Relaxed surfaces of CaGe2O5 (P-1)

Miller indices refer to the conventional cell with roughly a = 5.4 Å, b = 5.5 Å, c = 6.9 Å, alpha = 104.8°, beta = 102.1°, gamma = 106.8°. A slab's termination, or an adsorbate's site, needn't be the most stable one. Unless it was free, the lattice is the bulk crystal's, which may come from another functional.

A (110) slab (8 Ca, 16 Ge and 40 O atoms), relaxed in r2SCAN:
64
Lattice="6.882 0 0 0.3264 8.7887 0 0 0 26.3689" pbc="T T F"
O 6.409 0.625 7.665
O 3.259 8.258 7.653
O 5.477 6.172 8.061
O 1.977 2.502 8.187
Ca 4.159 1.35 8.427
O 4.109 3.813 8.384
O 0.686 4.903 8.381
Ca 0.812 7.36 8.474
Ge 4.084 7.125 8.622
Ge 0.511 1.614 8.666
Ge 2.341 4.203 8.835
Ge 5.783 4.533 8.839
O 2.822 6.003 9.218
O 6.238 2.795 9.36
O 1.107 0.459 9.864
O 4.897 8.087 9.883
O 2.082 3.903 10.603
O 5.457 4.982 10.585
O 3.887 1.695 10.898
O 0.746 6.936 11.018
Ca 2.971 5.863 11.645
Ge 1.171 8.742 11.634
Ge 4.614 8.745 11.616
O 6.007 0.572 11.694
Ge 2.682 2.662 11.714
Ge 6.325 6.034 11.739
O 2.893 8.134 11.717
Ca 6.014 2.849 11.752
O 1.305 1.753 12.272
O 5.05 7.026 12.4
O 3.544 3.66 12.873
O 6.933 4.839 12.855
O 3.948 0.624 13.496
O 0.886 8.233 13.514
O 2.769 6.047 13.969
O 6.188 2.531 14.097
Ca 1.479 1.435 14.616
Ge 1.494 7.039 14.63
Ge 4.811 1.622 14.655
O 1.486 3.712 14.675
Ge 6.648 4.331 14.735
O 4.926 4.939 14.651
Ca 4.848 7.209 14.724
Ge 3.205 4.327 14.753
O 7.073 6.136 15.351
O 3.605 2.589 15.471
O 5.411 0.381 15.766
O 2.362 8.091 15.784
O 6.386 3.825 16.505
O 2.922 4.986 16.486
O 1.255 1.489 17.009
O 4.997 7.07 17.151
Ge 5.152 0.081 17.534
Ge 2.036 8.539 17.53
Ge 0.1 2.67 17.703
Ge 3.735 5.948 17.747
Ca 3.334 2.934 17.942
Ca 7.007 5.713 17.895
O 3.384 0.471 17.985
O 7.133 8.17 17.988
O 5.516 1.782 18.182
O 2.342 6.901 18.307
O 1.084 3.658 18.704
O 4.56 4.814 18.716

A (110) slab (12 Ca, 24 Ge and 60 O atoms), relaxed in r2SCAN with the first 32 atoms held:
96
Lattice="6.882 0 0 0.3264 8.7887 0 0 0 32.3809" pbc="T T F"
O 3.995 0.571 13.522
O 0.943 8.303 13.536
O 2.761 6.063 13.977
O 6.186 2.516 14.126
Ca 1.514 1.437 14.629
Ge 4.847 1.557 14.711
O 1.467 3.721 14.694
Ge 3.184 4.328 14.687
Ge 6.625 4.328 14.687
O 4.902 4.935 14.681
Ge 1.522 7.1 14.664
Ca 4.855 7.219 14.746
O 7.065 6.14 15.249
O 3.608 2.593 15.397
O 5.426 0.353 15.839
O 2.374 8.085 15.853
O 6.375 3.887 16.542
O 2.871 4.943 16.528
O 1.311 1.647 16.983
O 5.062 6.888 17.132
Ca 0.39 5.809 17.635
O 3.452 0.519 17.687
Ge 6.954 2.683 17.67
Ge 3.723 5.929 17.717
O 0.343 8.093 17.7
Ge 2.061 8.7 17.693
Ge 5.502 8.7 17.693
Ca 3.405 2.803 17.752
O 5.615 1.724 18.255
O 2.484 6.965 18.403
O 4.303 4.725 18.845
O 0.924 3.669 18.859
O 6.421 0.619 7.675
O 3.277 8.269 7.662
O 5.486 6.175 8.061
O 1.986 2.499 8.19
Ca 4.172 1.35 8.437
O 4.116 3.813 8.374
O 0.692 4.902 8.37
Ca 0.819 7.361 8.482
Ge 4.096 7.13 8.629
Ge 0.522 1.61 8.675
Ge 2.348 4.207 8.822
Ge 5.789 4.532 8.831
O 2.827 6.007 9.209
O 6.243 2.794 9.359
O 1.117 0.458 9.877
O 4.909 8.081 9.899
O 2.085 3.911 10.587
O 5.457 4.983 10.572
O 3.905 1.701 10.922
O 0.766 6.925 11.054
Ca 2.977 5.876 11.639
Ge 4.631 8.737 11.642
O 6.021 0.562 11.695
Ge 2.679 2.673 11.698
Ge 6.326 6.019 11.734
O 2.909 8.139 11.719
Ge 1.188 8.748 11.656
Ca 6.004 2.827 11.752
O 1.313 1.769 12.274
O 5.063 7.01 12.411
O 3.518 3.704 12.85
O 6.895 4.783 12.83
O 1.401 0.536 19.531
O 5.233 8.245 19.551
O 7.064 6.019 19.969
O 3.606 2.471 20.107
Ca 5.796 1.413 20.628
Ge 5.801 7.009 20.647
Ge 2.24 1.566 20.683
O 5.78 3.678 20.685
Ge 0.614 4.291 20.738
Ge 4.057 4.28 20.724
O 2.337 4.89 20.662
Ca 2.269 7.152 20.742
O 4.479 6.104 21.327
O 1.014 2.539 21.458
O 2.833 0.328 21.793
O 6.67 8.046 21.809
O 3.802 3.782 22.504
O 0.336 4.948 22.482
O 5.558 1.446 23.022
O 2.419 7.022 23.172
Ge 2.571 0.033 23.559
Ge 6.338 8.496 23.55
Ge 4.397 2.629 23.706
Ge 1.149 5.899 23.752
Ca 0.747 2.89 23.944
Ca 4.426 5.668 23.898
O 0.803 0.426 24.007
O 4.553 8.126 24.011
O 2.933 1.741 24.191
O 6.642 6.853 24.32
O 5.38 3.62 24.706
O 1.969 4.76 24.719
